Relaxed structures: Fm-3m LiI(111) on Pmn21 Cu3PSe4(010)

6 cells of LiI(111) on 2 of Cu3PSe4(010), with [11-2] along [100]; the film is strained by +4.5% and +0.4% in the plane and −1.1% along its normal. The learned potential PET-MAD placed the film on the substrate, for up to three pairs of terminations. DFT then relaxed up to 6 Å on each side of the interface, with the rest of the substrate held and the rest of the film rigid, and the same atoms of each slab alone.

The interface (48 Cu, 36 I, 36 Li, 16 P and 64 Se atoms), relaxed in r2SCAN+rVV10:
200
Lattice="0 7.6379 0 -12.713 0 0 0 0 60.48" pbc="T T F"
Se -7.018 2.011 7.722
Se -0.661 2.011 7.722
Se -7.027 5.642 7.73
Se -0.671 5.642 7.73
Se -10.398 3.816 8.622
Se -4.042 3.816 8.622
Cu -9.119 1.846 8.651
Cu -2.763 1.846 8.651
Cu -9.131 5.785 8.651
Cu -2.774 5.785 8.651
P -12.667 3.826 8.858
P -6.31 3.826 8.858
Cu -6.596 0.007 9.015
Cu -0.239 0.007 9.015
Se -10.415 -0.001 9.216
Se -4.058 -0.001 9.216
Cu -9.511 3.82 10.875
Cu -3.155 3.82 10.875
Se -7.106 3.821 10.995
Se -0.749 3.821 10.995
P -9.52 0.001 11.274
Se -7.252 -0.001 11.309
P -3.164 0.001 11.274
Se -0.895 -0.001 11.309
Cu -12.626 1.963 12.204
Cu -6.269 1.963 12.204
Cu -12.626 5.675 12.208
Cu -6.27 5.675 12.208
Se -10.257 1.857 12.297
Se -3.9 1.857 12.297
Se -10.257 5.781 12.297
Se -3.9 5.781 12.297
Se -7.079 1.962 14.455
Se -0.722 1.962 14.455
Se -7.079 5.676 14.455
Se -0.722 5.676 14.455
Cu -9.443 1.874 14.554
Cu -3.087 1.874 14.554
Cu -9.443 5.764 14.554
Cu -3.087 5.764 14.554
P -12.692 3.819 15.545
Se -10.425 3.819 15.5
P -6.335 3.819 15.545
Se -4.069 3.819 15.5
Cu -12.712 0 15.679
Se -10.313 0 15.737
Cu -6.355 0 15.679
Se -3.957 0 15.737
Cu -9.533 3.819 17.711
Se -7.135 3.819 17.653
Cu -3.177 3.819 17.711
Se -0.778 3.819 17.653
P -9.513 0 17.845
P -3.157 0 17.845
Se -7.247 0 17.89
Se -0.891 0 17.89
Cu -12.622 1.945 18.836
Cu -6.265 1.945 18.836
Cu -12.622 5.693 18.836
Cu -6.265 5.693 18.836
Se -10.257 1.857 18.935
Se -3.9 1.857 18.935
Se -10.257 5.781 18.935
Se -3.9 5.781 18.935
Se -7.079 1.962 21.094
Se -0.722 1.962 21.094
Se -7.079 5.676 21.094
Se -0.722 5.676 21.094
Cu -9.443 1.874 21.193
Cu -3.087 1.874 21.193
Cu -9.443 5.764 21.193
Cu -3.087 5.764 21.193
Se -10.425 3.819 22.139
Se -4.069 3.819 22.139
P -12.692 3.819 22.184
P -6.335 3.819 22.184
Cu -12.712 0 22.318
Cu -6.355 0 22.318
Se -10.313 0 22.376
Se -3.957 0 22.376
Se -7.135 3.819 24.292
Se -0.778 3.819 24.292
Cu -9.533 3.819 24.35
Cu -3.177 3.819 24.35
P -9.513 0 24.484
Se -7.247 0 24.53
P -3.157 0 24.484
Se -0.891 0 24.53
Cu -12.622 1.945 25.475
Cu -6.265 1.945 25.475
Cu -12.622 5.693 25.475
Cu -6.265 5.693 25.475
Se -10.257 1.857 25.574
Se -3.9 1.857 25.574
Se -10.257 5.781 25.574
Se -3.9 5.781 25.574
Se -7.053 1.911 27.745
Se -0.704 1.907 27.728
Se -7.046 5.714 27.748
Cu -9.417 1.888 27.818
Cu -3.069 1.876 27.82
Se -0.707 5.698 27.75
Cu -9.407 5.763 27.816
Cu -3.073 5.765 27.824
Se -10.414 3.828 28.741
P -12.688 3.8 28.771
P -6.328 3.809 28.781
Se -4.049 3.817 28.755
Se -10.302 0.002 28.949
Se -3.908 0.004 29.006
Cu -12.692 0 29.085
Cu -6.305 7.632 29.122
Se -0.81 3.693 30.856
Se -7.2 3.816 30.869
Cu -3.234 3.694 31.001
Cu -9.627 3.823 30.995
P -9.548 0.06 31.07
P -3.145 7.617 31.148
Se -7.264 0.074 31.318
Se -0.857 7.342 31.329
Cu -12.428 1.698 31.412
Cu -6.063 5.761 31.412
Cu -5.929 1.981 31.52
Se -10.241 1.851 32.209
Cu -12.438 5.3 32.211
Se -3.884 5.739 32.175
Se -10.153 5.829 32.217
Se -3.796 1.792 32.331
Li -0.483 7.067 34.135
Li -9.01 6.504 34.463
Li -4.634 6.533 34.516
I -0.383 4.338 34.565
I -6.827 0.244 35.337
I -8.912 3.99 35.407
I -4.687 3.993 35.408
I -11.083 0.27 35.603
I -2.558 0.259 35.608
Li -11.012 5.228 36.904
Li -6.849 5.185 37.008
Li -8.914 1.59 37.106
Li -4.755 1.606 37.094
Li -2.73 5.298 37.083
Li -0.448 1.214 37.418
I -11.105 2.745 38.786
I -6.823 2.695 38.832
I -2.552 2.738 38.785
I -0.478 6.408 38.825
I -8.94 6.526 38.822
I -4.726 6.526 38.826
Li -11.069 0.119 40.512
Li -6.831 0.119 40.512
Li -2.594 0.119 40.512
Li -8.95 3.938 40.512
Li -4.713 3.938 40.512
Li -0.475 3.938 40.512
I -8.95 1.392 42.215
I -4.713 1.392 42.215
I -0.475 1.392 42.215
I -11.069 5.211 42.215
I -6.831 5.211 42.215
I -2.594 5.211 42.215
Li -11.069 2.665 43.919
Li -6.831 2.665 43.919
Li -2.594 2.665 43.919
Li -8.95 6.484 43.919
Li -4.713 6.484 43.919
Li -0.475 6.484 43.919
I -11.069 0.119 45.622
I -6.831 0.119 45.622
I -2.594 0.119 45.622
I -8.95 3.938 45.622
I -4.713 3.938 45.622
I -0.475 3.938 45.622
Li -8.95 1.392 47.326
Li -4.713 1.392 47.326
Li -0.475 1.392 47.326
Li -11.069 5.211 47.326
Li -6.831 5.211 47.326
Li -2.594 5.211 47.326
I -8.952 6.477 48.937
I -4.714 6.477 48.937
I -0.477 6.477 48.937
I -11.077 2.594 49.066
I -6.839 2.594 49.066
I -2.601 2.594 49.066
Li -8.943 4.191 50.662
Li -4.705 4.191 50.662
Li -0.468 4.191 50.662
Li -11.064 7.558 50.745
Li -6.826 7.558 50.745
Li -2.589 7.558 50.745
I -11.065 5.126 52.343
I -6.828 5.126 52.343
I -2.59 5.126 52.343
I -8.957 1.031 52.545
I -4.719 1.031 52.545
I -0.482 1.031 52.545
Li -11.077 2.571 52.849
Li -6.84 2.571 52.849
Li -2.602 2.571 52.849

The strained slab of Fm-3m LiI(111) alone (36 I and 36 Li atoms), relaxed in r2SCAN+rVV10:
72
Lattice="0 7.6379 0 -12.713 0 0 0 0 32" pbc="T T F"
Li -4.765 6.585 7.003
Li -0.406 6.592 7.077
I -2.586 0.404 7.454
I -11.041 0.517 7.528
I -6.828 0.523 7.52
I -4.663 4.029 7.59
I -0.495 4.029 7.596
I -8.937 4.169 7.615
Li -8.931 6.709 8.178
Li -4.699 1.588 9.174
Li -0.451 1.621 9.175
Li -8.941 1.927 9.158
Li -11.184 4.89 9.309
Li -6.677 4.874 9.302
Li -2.589 5.015 9.301
I -4.709 6.504 10.946
I -0.456 6.502 10.946
I -2.585 2.655 11.021
I -8.94 6.518 10.977
I -11.057 2.664 11.062
I -6.822 2.663 11.061
Li -11.06 0.117 12.659
Li -6.822 0.117 12.659
Li -2.585 0.117 12.659
Li -8.941 3.936 12.659
Li -4.703 3.936 12.659
Li -0.466 3.936 12.659
I -8.941 1.39 14.363
I -4.703 1.39 14.363
I -0.466 1.39 14.363
I -11.06 5.209 14.363
I -6.822 5.209 14.363
I -2.585 5.209 14.363
Li -11.06 2.663 16.067
Li -6.822 2.663 16.067
Li -2.585 2.663 16.067
Li -8.941 6.482 16.067
Li -4.703 6.482 16.067
Li -0.466 6.482 16.067
I -11.06 0.117 17.77
I -6.822 0.117 17.77
I -2.585 0.117 17.77
I -8.941 3.936 17.77
I -4.703 3.936 17.77
I -0.466 3.936 17.77
Li -8.941 1.39 19.474
Li -4.703 1.39 19.474
Li -0.466 1.39 19.474
Li -11.06 5.209 19.474
Li -6.822 5.209 19.474
Li -2.585 5.209 19.474
I -8.943 6.475 21.085
I -4.705 6.475 21.085
I -0.467 6.475 21.085
I -11.067 2.592 21.213
I -6.83 2.592 21.213
I -2.592 2.592 21.213
Li -8.934 4.189 22.809
Li -4.696 4.189 22.809
Li -0.458 4.189 22.809
Li -11.055 7.556 22.893
Li -6.817 7.556 22.893
Li -2.579 7.556 22.893
I -11.056 5.124 24.491
I -6.819 5.124 24.491
I -2.581 5.124 24.491
I -8.948 1.029 24.693
I -4.71 1.029 24.693
I -0.472 1.029 24.693
Li -11.068 2.569 24.997
Li -6.83 2.569 24.997
Li -2.593 2.569 24.997

The interface (48 Cu, 36 I, 36 Li, 16 P and 64 Se atoms), relaxed in r2SCAN+rVV10:
200
Lattice="0 7.6379 0 -12.713 0 0 0 0 60.48" pbc="T T F"
Se -7.018 2.011 6.601
Se -0.661 2.011 6.601
Se -7.027 5.642 6.609
Se -0.671 5.642 6.609
Cu -9.119 1.846 7.529
Cu -2.763 1.846 7.529
Se -10.398 3.816 7.501
Se -4.042 3.816 7.501
Cu -9.131 5.785 7.53
Cu -2.774 5.785 7.53
P -12.667 3.826 7.737
P -6.31 3.826 7.737
Cu -6.596 0.007 7.894
Cu -0.239 0.007 7.894
Se -10.415 -0.001 8.094
Se -4.058 -0.001 8.094
Cu -9.511 3.82 9.753
Cu -3.155 3.82 9.753
Se -7.106 3.821 9.873
Se -0.749 3.821 9.873
P -9.52 0.001 10.153
Se -7.252 -0.001 10.187
P -3.164 0.001 10.153
Se -0.895 -0.001 10.187
Cu -12.626 1.963 11.082
Cu -6.269 1.963 11.082
Cu -12.626 5.675 11.087
Cu -6.27 5.675 11.087
Se -10.257 1.857 11.175
Se -3.9 1.857 11.175
Se -10.257 5.781 11.175
Se -3.9 5.781 11.175
Se -7.079 1.962 13.333
Se -0.722 1.962 13.333
Se -7.079 5.676 13.333
Se -0.722 5.676 13.333
Cu -9.443 1.874 13.433
Cu -3.087 1.874 13.433
Cu -9.443 5.764 13.433
Cu -3.087 5.764 13.433
P -12.692 3.819 14.424
Se -10.425 3.819 14.378
P -6.335 3.819 14.424
Se -4.069 3.819 14.378
Cu -12.712 0 14.558
Se -10.313 0 14.616
Cu -6.355 0 14.558
Se -3.957 0 14.616
Se -7.135 3.819 16.531
Se -0.778 3.819 16.531
Cu -9.533 3.819 16.59
Cu -3.177 3.819 16.59
P -9.513 0 16.724
P -3.157 0 16.724
Se -7.247 0 16.769
Se -0.891 0 16.769
Cu -12.622 1.945 17.715
Cu -6.265 1.945 17.715
Cu -12.622 5.693 17.715
Cu -6.265 5.693 17.715
Se -10.257 1.857 17.814
Se -3.9 1.857 17.814
Se -10.257 5.781 17.814
Se -3.9 5.781 17.814
Se -7.079 1.962 19.972
Se -0.722 1.962 19.972
Se -7.079 5.676 19.972
Se -0.722 5.676 19.972
Cu -9.443 1.874 20.072
Cu -3.087 1.874 20.072
Cu -9.443 5.764 20.072
Cu -3.087 5.764 20.072
Se -10.425 3.819 21.017
Se -4.069 3.819 21.017
P -12.692 3.819 21.063
P -6.335 3.819 21.063
Cu -12.712 0 21.196
Cu -6.355 0 21.196
Se -10.313 0 21.255
Se -3.957 0 21.255
Cu -9.533 3.819 23.229
Se -7.135 3.819 23.17
Cu -3.177 3.819 23.229
Se -0.778 3.819 23.17
P -9.513 0 23.363
Se -7.247 0 23.408
P -3.157 0 23.363
Se -0.891 0 23.408
Cu -12.622 1.945 24.354
Cu -6.265 1.945 24.354
Cu -12.622 5.693 24.354
Cu -6.265 5.693 24.354
Se -10.257 1.857 24.453
Se -3.9 1.857 24.453
Se -10.257 5.781 24.453
Se -3.9 5.781 24.453
Se -7.059 1.909 26.624
Se -0.693 1.908 26.62
Se -7.057 5.726 26.625
Se -0.695 5.725 26.623
Cu -9.426 1.871 26.704
Cu -3.056 1.886 26.694
Cu -9.422 5.756 26.701
Cu -3.059 5.757 26.697
P -12.689 3.816 27.641
Se -10.407 3.815 27.639
P -6.341 3.817 27.642
Se -4.059 3.82 27.623
Se -3.935 0.005 27.833
Se -10.278 7.629 27.881
Cu -6.327 0 28.034
Cu -12.671 7.637 28.022
Se -7.215 3.818 29.722
Se -0.869 3.804 29.706
Cu -9.668 3.813 29.926
Cu -3.324 3.807 29.899
P -9.509 0.008 30.015
P -3.164 7.637 29.958
Se -0.888 7.612 30.242
Se -7.229 0.013 30.27
Cu -12.368 1.921 30.327
Cu -5.989 5.696 30.334
Cu -5.966 1.964 30.362
Cu -12.352 5.664 30.361
Se -10.218 1.813 31.149
Se -3.807 1.804 31.141
Se -3.826 5.828 31.113
Se -10.199 5.815 31.154
I -7.816 3.71 33.547
I -12.362 3.762 33.545
I -3.767 3.89 33.974
Li -10.065 4.798 34.592
Li -5.974 4.978 35.133
Li -1.557 5.005 35.119
Li -12.259 1.9 35.526
Li -7.947 1.879 35.529
Li -3.763 1.871 35.722
I -12.257 6.905 36.639
I -7.974 6.881 36.633
I -3.753 6.912 36.811
I -10.106 2.996 37.036
I -5.919 2.959 37.212
I -1.589 2.975 37.192
Li -10.117 0.278 38.414
Li -5.892 0.251 38.538
Li -1.612 0.258 38.526
Li -3.752 4.106 38.841
Li -12.2 4.065 38.852
Li -8.021 4.067 38.853
I -12.229 1.609 40.381
I -7.992 1.609 40.381
I -3.754 1.609 40.381
I -10.11 5.428 40.381
I -5.873 5.428 40.381
I -1.635 5.428 40.381
Li -10.11 2.882 42.085
Li -5.873 2.882 42.085
Li -1.635 2.882 42.085
Li -12.229 6.701 42.085
Li -7.992 6.701 42.085
Li -3.754 6.701 42.085
I -10.11 0.336 43.788
I -5.873 0.336 43.788
I -1.635 0.336 43.788
I -12.229 4.155 43.788
I -7.992 4.155 43.788
I -3.754 4.155 43.788
Li -12.229 1.609 45.492
Li -7.992 1.609 45.492
Li -3.754 1.609 45.492
Li -10.11 5.428 45.492
Li -5.873 5.428 45.492
Li -1.635 5.428 45.492
I -10.11 2.882 47.195
I -5.873 2.882 47.195
I -1.635 2.882 47.195
I -12.229 6.701 47.195
I -7.992 6.701 47.195
I -3.754 6.701 47.195
Li -10.109 0.253 48.822
Li -5.872 0.253 48.822
Li -1.634 0.253 48.822
Li -12.228 4.26 49.011
Li -7.99 4.26 49.011
Li -3.752 4.26 49.011
I -12.226 1.574 50.395
I -7.989 1.574 50.395
I -3.751 1.574 50.395
I -10.118 5.339 50.757
I -5.88 5.339 50.757
I -1.642 5.339 50.757
Li -10.107 2.721 51.885
Li -5.869 2.721 51.885
Li -1.632 2.721 51.885
Li -12.206 7.604 52.712
Li -7.968 7.604 52.712
Li -3.731 7.604 52.712
I -10.09 1.01 54.002
I -5.852 1.01 54.002
I -1.615 1.01 54.002

The strained slab of Fm-3m LiI(111) alone (36 I and 36 Li atoms), relaxed in r2SCAN+rVV10:
72
Lattice="0 7.6379 0 -12.713 0 0 0 0 33.6" pbc="T T F"
I -12.232 3.541 6.599
I -7.984 3.5 6.588
I -3.749 3.663 6.629
Li -10.095 4.558 7.876
Li -5.916 4.622 7.917
Li -1.596 4.646 7.931
Li -3.747 1.847 8.648
Li -12.226 1.799 8.674
Li -7.984 1.784 8.682
I -12.237 6.815 9.777
I -7.987 6.804 9.771
I -3.749 6.842 9.786
I -10.106 2.918 10.191
I -5.87 2.925 10.191
I -1.63 2.927 10.193
Li -10.115 0.183 11.505
Li -5.858 0.191 11.496
Li -1.647 0.201 11.5
Li -12.232 4.072 11.873
Li -7.99 4.067 11.876
Li -3.754 4.074 11.872
I -12.227 1.587 13.391
I -7.989 1.587 13.391
I -3.751 1.587 13.391
I -10.108 5.405 13.391
I -5.87 5.405 13.391
I -1.632 5.405 13.391
Li -10.108 2.86 15.095
Li -5.87 2.86 15.095
Li -1.632 2.86 15.095
Li -12.227 6.678 15.095
Li -7.989 6.678 15.095
Li -3.751 6.678 15.095
I -10.108 0.314 16.798
I -5.87 0.314 16.798
I -1.632 0.314 16.798
I -12.227 4.132 16.798
I -7.989 4.132 16.798
I -3.751 4.132 16.798
Li -12.227 1.587 18.502
Li -7.989 1.587 18.502
Li -3.751 1.587 18.502
Li -10.108 5.405 18.502
Li -5.87 5.405 18.502
Li -1.632 5.405 18.502
I -10.108 2.86 20.205
I -5.87 2.86 20.205
I -1.632 2.86 20.205
I -12.227 6.678 20.205
I -7.989 6.678 20.205
I -3.751 6.678 20.205
Li -10.107 0.231 21.832
Li -5.869 0.231 21.832
Li -1.631 0.231 21.832
Li -12.225 4.237 22.021
Li -7.987 4.237 22.021
Li -3.75 4.237 22.021
I -12.224 1.552 23.405
I -7.986 1.552 23.405
I -3.748 1.552 23.405
I -10.115 5.316 23.767
I -5.877 5.316 23.767
I -1.64 5.316 23.767
Li -10.104 2.698 24.895
Li -5.867 2.698 24.895
Li -1.629 2.698 24.895
Li -12.203 7.582 25.722
Li -7.966 7.582 25.722
Li -3.728 7.582 25.722
I -10.087 0.987 27.012
I -5.85 0.987 27.012
I -1.612 0.987 27.012
